Relaxed point defects in SiS2 (P-3m1)

Each is one defect in a periodic cell, named by the atoms that it adds and removes. Nearby atoms may have rearranged, and its site needn't be the most stable one. Unless it was free, the lattice is the bulk crystal's, which may come from another functional.

One S vacancy (S35Si18, charge +2), loosely relaxed in r2SCAN+rVV10:
53
Lattice="9.8435 0 0 4.9217 8.5247 0 0 0 11.7878" pbc="T T T"
Si 9.845 5.702 0.046
Si 8.221 8.514 0.042
Si 11.475 8.517 0.032
S 3.247 1.914 1.324
S 6.612 1.914 1.311
S 4.923 4.735 1.251
S 8.189 4.695 1.309
S 11.489 4.697 1.325
S 6.519 7.587 1.305
S 13.169 7.604 1.309
S 9.844 7.577 1.367
S 1.645 0.95 4.583
S 4.929 0.951 4.584
S 8.213 0.951 4.585
S 3.29 3.791 4.587
S 6.568 3.792 4.588
S 9.851 3.789 4.58
S 4.93 6.629 4.589
S 8.208 6.631 4.581
S 11.494 6.632 4.581
Si 1.641 2.84 5.893
Si 4.923 2.838 5.895
Si 8.206 2.841 5.894
Si 3.281 5.681 5.894
Si 6.566 5.682 5.895
Si 9.845 5.682 5.889
Si 4.924 8.523 5.895
Si 8.205 8.521 5.891
Si 11.485 8.521 5.892
S 3.275 1.884 7.202
S 6.56 1.885 7.203
S 9.839 1.888 7.202
S 4.917 4.729 7.202
S 8.203 4.731 7.204
S 11.476 4.731 7.203
S 6.561 7.574 7.206
S 9.84 7.57 7.2
S 13.119 7.574 7.204
S 3.317 3.811 10.374
S 6.532 3.82 10.361
S 4.933 6.584 10.359
S 4.93 0.951 10.492
S 8.258 0.979 10.543
S 8.217 6.637 10.493
S 11.49 6.635 10.493
S 1.599 0.983 10.572
S 9.854 3.731 10.581
Si 8.018 2.951 11.647
Si 4.925 8.308 11.641
Si 1.833 2.951 11.673
Si 4.925 2.837 11.765
Si 6.578 5.691 11.766
Si 13.12 5.688 11.768

One S vacancy (S35Si18, charge +1, atomic moments summing to 0.4 μB), loosely relaxed in r2SCAN+rVV10:
53
Lattice="9.8435 0 0 4.9217 8.5247 0 0 0 11.7878" pbc="T T T"
Si 3.298 0.005 0.03
Si 6.561 0 0.012
Si 4.918 2.826 0.007
Si 9.855 5.694 0.036
Si 13.108 5.684 0.005
S 3.271 1.914 1.344
S 6.654 1.92 1.297
S 4.929 4.741 1.265
S 8.179 4.698 1.303
S 11.501 4.726 1.344
S 6.511 7.584 1.293
S 9.856 7.587 1.347
S 13.193 7.64 1.286
S 1.644 0.951 4.58
S 4.93 0.953 4.585
S 8.213 0.952 4.582
S 3.29 3.792 4.589
S 6.567 3.791 4.588
S 9.85 3.788 4.58
S 4.927 6.63 4.588
S 8.208 6.633 4.582
S 11.494 6.634 4.586
Si 6.565 -0.001 5.893
Si 1.642 2.839 5.893
Si 4.923 2.839 5.898
Si 8.205 2.839 5.893
Si 3.282 5.681 5.896
Si 6.563 5.68 5.893
Si 9.845 5.681 5.889
Si 4.923 8.523 5.893
Si 8.204 8.523 5.89
S 3.275 1.885 7.204
S 6.561 1.885 7.206
S 9.841 1.889 7.202
S 4.917 4.727 7.206
S 8.202 4.73 7.2
S 11.476 4.73 7.203
S 6.56 7.571 7.199
S 9.84 7.571 7.198
S 13.121 7.572 7.204
S 6.527 3.816 10.389
S 4.929 6.57 10.379
S 1.603 0.946 10.504
S 4.939 0.958 10.484
S 8.266 0.979 10.498
S 3.26 3.774 10.455
S 9.827 3.757 10.513
S 8.214 6.637 10.498
S 11.505 6.639 10.487
Si 8.062 2.942 11.64
Si 4.94 8.339 11.618
Si 1.733 2.892 11.76
Si 6.584 5.693 11.778

One Si vacancy (S36Si17, charge -4), loosely relaxed in r2SCAN+rVV10:
53
Lattice="9.8435 0 0 4.9217 8.5247 0 0 0 11.7878" pbc="T T T"
Si 6.671 0 0.008
Si 4.925 2.844 0.042
Si 8.246 2.764 0
S 8.191 4.736 1.219
S 11.476 4.691 1.225
S 9.803 7.577 1.233
S 3.271 1.882 1.331
S 9.83 1.987 1.325
S 6.611 7.539 1.301
S 6.554 1.882 1.359
S 4.927 4.724 1.353
S 12.965 7.47 1.382
S 1.65 0.943 4.571
S 4.936 0.934 4.569
S 8.209 0.942 4.581
S 3.282 3.788 4.569
S 6.574 3.787 4.571
S 9.852 3.793 4.585
S 4.926 6.625 4.577
S 8.218 6.619 4.578
S 11.482 6.625 4.592
Si 0.002 -0.001 5.89
Si 6.562 0 5.897
Si 1.641 2.841 5.888
Si 4.922 2.842 5.873
Si 8.204 2.843 5.892
Si 3.282 5.683 5.89
Si 6.564 5.681 5.888
Si 9.844 5.681 5.905
Si 8.204 8.523 5.882
S 3.284 1.899 7.187
S 6.549 1.905 7.2
S 9.841 1.899 7.203
S 4.915 4.73 7.193
S 8.193 4.737 7.209
S 11.484 4.736 7.208
S 6.559 7.581 7.2
S 9.83 7.589 7.209
S 13.117 7.58 7.207
S 1.8 1.046 10.386
S 9.842 3.796 10.415
S 4.942 6.534 10.441
S 8.215 6.64 10.41
S 11.499 6.638 10.435
S 4.966 0.943 10.537
S 8.159 0.982 10.467
S 3.294 3.828 10.543
S 6.577 3.783 10.548
Si 9.845 5.677 11.729
Si 11.424 2.761 11.771
Si 3.348 5.758 11.782
Si 6.522 5.756 11.769
Si 8.099 8.522 11.759

One Si vacancy (S36Si17, charge -1, atomic moments summing to 0.7 μB), loosely relaxed in r2SCAN+rVV10:
53
Lattice="9.8435 0 0 4.9217 8.5247 0 0 0 11.7878" pbc="T T T"
Si 6.637 0.002 0.003
Si 4.935 2.848 0.008
Si 8.234 2.792 0.007
Si 8.117 8.51 0.015
Si 11.416 2.766 0.055
S 3.275 1.882 1.331
S 6.539 1.879 1.335
S 9.81 1.965 1.331
S 4.907 4.714 1.326
S 8.193 4.732 1.263
S 11.471 4.709 1.292
S 6.615 7.509 1.297
S 9.816 7.561 1.294
S 12.973 7.471 1.383
S 4.929 0.946 4.57
S 8.211 0.95 4.573
S 1.647 0.951 4.574
S 3.283 3.796 4.569
S 6.572 3.795 4.57
S 9.849 3.797 4.581
S 4.928 6.636 4.574
S 8.211 6.633 4.58
S 11.485 6.631 4.58
Si 0.001 0 5.885
Si 3.282 0 5.885
Si 6.563 0 5.885
Si 1.642 2.842 5.885
Si 4.923 2.842 5.872
Si 8.205 2.842 5.884
Si 3.282 5.682 5.885
Si 6.563 5.683 5.885
Si 9.844 5.682 5.895
S 3.283 1.894 7.188
S 6.556 1.894 7.188
S 9.839 1.888 7.198
S 4.92 4.727 7.187
S 8.195 4.73 7.199
S 11.484 4.729 7.2
S 6.556 7.575 7.198
S 9.839 7.577 7.199
S 13.12 7.573 7.195
S 1.852 1.087 10.409
S 9.876 3.794 10.447
S 8.224 6.655 10.432
S 4.977 0.974 10.465
S 8.119 0.989 10.458
S 3.329 3.822 10.467
S 6.587 3.793 10.505
S 4.909 6.538 10.454
S 11.491 6.636 10.465
Si 3.32 5.73 11.775
Si 6.538 5.724 11.756
Si 9.832 5.67 11.754

One interstitial Si atom (S36Si19, charge +4), loosely relaxed in r2SCAN+rVV10:
55
Lattice="9.8435 0 0 4.9217 8.5247 0 0 0 11.7878" pbc="T T T"
Si 11.49 2.888 0.026
Si 8.247 8.507 0.021
Si 14.731 8.506 0.044
S 6.552 1.96 1.139
S 4.972 4.694 1.147
S 8.147 4.7 1.168
S 11.479 4.733 1.318
S 9.837 7.573 1.316
S 13.111 7.571 1.311
S 3.261 1.877 1.505
S 9.853 1.86 1.516
S 6.539 7.597 1.511
Si 1.646 0.945 2.522
S 4.933 0.929 4.623
S 8.206 0.928 4.627
S 1.653 0.955 4.582
S 3.271 3.808 4.62
S 6.566 3.79 4.588
S 9.863 3.805 4.614
S 4.906 6.642 4.624
S 8.227 6.639 4.614
S 11.49 6.635 4.645
Si 4.929 2.845 5.907
Si 8.192 2.845 5.905
Si 6.561 5.67 5.903
Si 9.848 5.685 5.935
Si 13.12 5.686 5.941
Si 11.484 8.517 5.944
Si 11.482 2.976 5.979
Si 8.318 8.456 5.982
Si 14.645 8.454 6
S 3.246 1.874 7.184
S 6.554 1.884 7.226
S 9.864 1.879 7.184
S 4.91 4.731 7.224
S 8.201 4.732 7.218
S 6.56 7.6 7.183
S 11.474 4.757 7.289
S 9.855 7.556 7.291
S 13.1 7.559 7.298
S 6.573 3.802 10.109
S 4.879 0.945 10.447
S 11.493 6.637 10.448
S 8.271 0.956 10.454
S 3.257 3.756 10.451
S 9.875 3.761 10.457
S 4.959 6.686 10.458
S 8.192 6.673 10.456
S 1.647 0.951 10.621
Si 5.063 2.925 11.483
Si 8.069 2.93 11.498
Si 6.57 5.53 11.509
Si 9.858 5.692 11.763
Si 13.115 5.694 11.759
Si 11.487 8.511 11.755

One interstitial Si atom (S36Si19, charge +3, atomic moments summing to 0.5 μB), loosely relaxed in r2SCAN+rVV10:
55
Lattice="9.8435 0 0 4.9217 8.5247 0 0 0 11.7878" pbc="T T T"
Si 11.493 2.899 0.005
Si 8.261 8.502 0.003
Si 14.715 8.496 0.011
S 6.55 1.957 1.18
S 4.963 4.695 1.19
S 8.176 4.717 1.219
S 11.487 4.739 1.313
S 9.853 7.577 1.311
S 13.102 7.567 1.309
S 3.273 1.882 1.474
S 9.832 1.88 1.474
S 6.55 7.565 1.466
Si 1.635 0.938 2.469
S 4.932 0.932 4.61
S 8.202 0.932 4.615
S 1.649 0.955 4.567
S 3.272 3.809 4.608
S 6.564 3.79 4.584
S 9.858 3.806 4.605
S 4.906 6.641 4.612
S 8.224 6.637 4.604
S 11.488 6.635 4.635
Si 4.926 2.844 5.902
Si 8.191 2.845 5.902
Si 6.559 5.671 5.899
Si 9.845 5.685 5.929
Si 13.119 5.685 5.932
Si 11.482 8.52 5.935
Si 11.481 2.967 5.959
Si 8.309 8.46 5.963
Si 14.651 8.459 5.979
S 3.245 1.873 7.175
S 6.552 1.886 7.221
S 9.863 1.878 7.177
S 4.911 4.731 7.219
S 8.198 4.732 7.215
S 6.558 7.601 7.176
S 11.474 4.753 7.275
S 9.853 7.558 7.277
S 13.099 7.56 7.282
S 6.582 3.808 10.213
S 4.89 0.938 10.447
S 8.253 0.94 10.448
S 3.259 3.765 10.452
S 9.877 3.77 10.465
S 11.49 6.632 10.459
S 4.94 6.676 10.454
S 8.205 6.668 10.465
S 1.655 0.957 10.61
Si 5.043 2.911 11.563
Si 8.1 2.905 11.588
Si 6.566 5.57 11.602
Si 9.851 5.688 11.773
Si 13.126 5.694 11.761
Si 11.492 8.518 11.756

S in place of one Si atom (S37Si17, charge +2), relaxed in r2SCAN+rVV10:
54
Lattice="9.8435 0 0 4.9217 8.5247 0 0 0 11.7878" pbc="T T T"
S 0.006 0.004 0.004
Si 8.199 2.855 0.006
Si 3.274 5.672 0.012
Si 9.851 5.686 0.006
Si 11.47 8.517 0.015
S 3.288 1.897 1.295
S 6.568 1.895 1.306
S 9.86 1.91 1.327
S 4.928 4.735 1.304
S 8.213 4.738 1.334
S 11.482 4.732 1.33
S 6.588 7.578 1.315
S 9.833 7.571 1.331
S 13.099 7.561 1.332
S 1.663 0.974 4.577
S 4.943 0.975 4.576
S 8.224 0.973 4.576
S 3.305 3.815 4.578
S 6.582 3.815 4.578
S 9.865 3.812 4.574
S 4.942 6.657 4.575
S 8.22 6.659 4.574
S 11.505 6.656 4.573
Si 0.001 0 5.894
Si 3.282 0.001 5.895
Si 1.642 2.84 5.895
Si 4.924 2.841 5.896
Si 8.205 2.84 5.894
Si 3.281 5.685 5.891
Si 6.562 5.685 5.893
Si 9.843 5.684 5.89
Si 11.484 8.523 5.893
S 3.262 1.868 7.214
S 6.547 1.866 7.212
S 9.825 1.868 7.212
S 4.902 4.713 7.213
S 8.185 4.71 7.209
S 11.461 4.71 7.209
S 9.824 7.55 7.211
S 6.543 7.552 7.212
S 13.104 7.55 7.211
S 8.185 0.949 10.472
S 1.679 0.967 10.457
S 4.941 0.955 10.457
S 3.292 3.793 10.458
S 6.563 3.784 10.454
S 9.847 3.789 10.485
S 4.918 6.611 10.464
S 8.205 6.631 10.483
S 11.488 6.629 10.491
Si 3.305 0.009 11.773
Si 4.925 2.841 11.783
Si 1.66 2.855 11.775
Si 6.576 5.668 11.782

S in place of one Si atom (S37Si17, charge +1, atomic moments summing to 0.6 μB), relaxed in r2SCAN+rVV10:
54
Lattice="9.8435 0 0 4.9217 8.5247 0 0 0 11.7878" pbc="T T T"
S 0.006 0.001 0.001
Si 8.197 2.858 0.004
Si 9.847 5.683 0.004
Si 13.116 5.673 0.007
Si 11.473 8.518 0.009
S 3.29 1.896 1.301
S 6.564 1.891 1.308
S 9.856 1.929 1.327
S 4.923 4.736 1.304
S 8.208 4.737 1.334
S 11.479 4.732 1.328
S 6.601 7.568 1.321
S 9.836 7.57 1.327
S 13.082 7.551 1.329
S 1.651 0.958 4.585
S 4.932 0.958 4.585
S 8.213 0.957 4.585
S 3.293 3.799 4.587
S 6.571 3.799 4.588
S 9.854 3.797 4.584
S 4.931 6.641 4.585
S 8.21 6.643 4.583
S 11.494 6.641 4.583
Si 0.001 0 5.894
Si 3.282 0.001 5.894
Si 1.642 2.841 5.894
Si 4.923 2.84 5.895
Si 8.205 2.841 5.893
Si 3.281 5.684 5.893
Si 6.563 5.684 5.894
Si 9.844 5.685 5.892
Si 11.485 8.524 5.893
S 3.273 1.884 7.204
S 6.557 1.882 7.203
S 9.836 1.883 7.203
S 4.914 4.728 7.203
S 8.196 4.726 7.2
S 11.474 4.726 7.2
S 6.554 7.568 7.203
S 9.835 7.567 7.202
S 13.116 7.567 7.202
S 1.693 0.974 10.459
S 4.939 0.955 10.461
S 8.174 0.959 10.467
S 3.296 3.793 10.46
S 6.567 3.788 10.455
S 9.851 3.789 10.483
S 4.919 6.595 10.462
S 8.211 6.634 10.48
S 11.484 6.629 10.486
Si 3.302 0.007 11.779
Si 4.927 2.842 11.783
Si 1.659 2.853 11.781
Si 6.578 5.667 11.784

Si in place of one S atom (S35Si19, charge -2), loosely relaxed in r2SCAN+rVV10:
54
Lattice="9.8435 0 0 4.9217 8.5247 0 0 0 11.7878" pbc="T T T"
Si 9.857 0.042 0.047
Si 8.232 2.835 0.039
Si 11.474 2.837 0.024
Si 4.934 2.81 0.062
Si 6.587 5.698 0.059
Si 13.109 5.709 0.065
S 3.332 1.856 1.339
S 6.531 1.871 1.337
S 8.193 4.771 1.325
S 11.487 4.795 1.336
S 6.589 7.55 1.327
S 9.844 7.57 1.262
S 13.097 7.56 1.34
Si 9.864 1.922 1.435
S 4.918 4.727 1.353
S 1.658 0.933 4.546
S 3.297 3.798 4.549
S 9.842 3.821 4.549
S 8.205 0.945 4.552
S 4.936 0.95 4.569
S 6.565 3.8 4.554
S 4.927 6.635 4.561
S 8.206 6.633 4.565
S 11.49 6.641 4.575
Si 11.488 2.849 5.843
Si 0.005 -0.001 5.861
Si 3.285 0.003 5.879
Si 6.563 0.004 5.883
Si 4.92 2.843 5.87
Si 8.202 2.853 5.852
Si 6.567 5.689 5.87
Si 9.844 5.686 5.885
Si 13.122 5.688 5.873
S 3.272 1.915 7.176
S 6.565 1.91 7.183
S 9.837 1.9 7.158
S 4.92 4.737 7.175
S 8.179 4.73 7.185
S 11.493 4.727 7.182
S 6.54 7.569 7.187
S 9.839 7.58 7.197
S 13.132 7.579 7.188
S 1.705 0.914 10.415
S 8.167 0.919 10.43
S 9.852 3.865 10.408
S 4.939 0.959 10.478
S 6.577 3.787 10.546
S 8.215 6.638 10.481
S 11.507 6.64 10.478
S 3.29 3.79 10.552
S 4.929 6.646 10.552
Si 3.269 0.01 11.771
Si 6.588 0.011 11.772
Si 9.849 5.662 11.766

Si in place of one S atom (S35Si19, charge -1, atomic moments summing to 0.5 μB), loosely relaxed in r2SCAN+rVV10:
54
Lattice="9.8435 0 0 4.9217 8.5247 0 0 0 11.7878" pbc="T T T"
Si 1.677 2.862 0.033
Si 8.188 2.858 0.038
Si 6.588 5.698 0.05
Si 4.932 8.508 0.038
Si 4.933 2.816 0.057
Si 13.11 5.707 0.058
S 3.332 1.872 1.343
S 6.528 1.882 1.341
Si 9.861 1.908 1.3
S 4.92 4.734 1.345
S 8.186 4.773 1.326
S 11.494 4.789 1.34
S 6.588 7.544 1.327
S 9.844 7.574 1.274
S 13.099 7.553 1.34
S 1.651 0.952 4.56
S 4.931 0.951 4.566
S 8.209 0.954 4.561
S 3.289 3.797 4.557
S 6.568 3.798 4.558
S 9.85 3.803 4.561
S 4.928 6.637 4.56
S 8.213 6.64 4.564
S 11.488 6.641 4.567
Si 0.002 0.001 5.87
Si 3.287 0.001 5.876
Si 6.56 0.002 5.878
Si 1.645 2.848 5.867
Si 4.923 2.845 5.869
Si 8.202 2.849 5.869
Si 6.565 5.688 5.87
Si 9.845 5.691 5.879
Si 13.125 5.688 5.87
S 3.277 1.897 7.18
S 6.558 1.897 7.182
S 9.84 1.895 7.176
S 4.918 4.736 7.181
S 8.196 4.735 7.183
S 11.483 4.734 7.183
S 6.556 7.576 7.182
S 9.838 7.577 7.195
S 13.122 7.577 7.183
S 1.701 0.926 10.442
S 9.855 3.851 10.439
S 8.165 0.925 10.452
S 4.936 0.961 10.485
S 3.295 3.795 10.537
S 6.573 3.791 10.53
S 4.93 6.641 10.531
S 8.215 6.637 10.483
S 11.503 6.636 10.483
Si 3.271 0.01 11.775
Si 6.585 0.011 11.778
Si 9.848 5.666 11.772
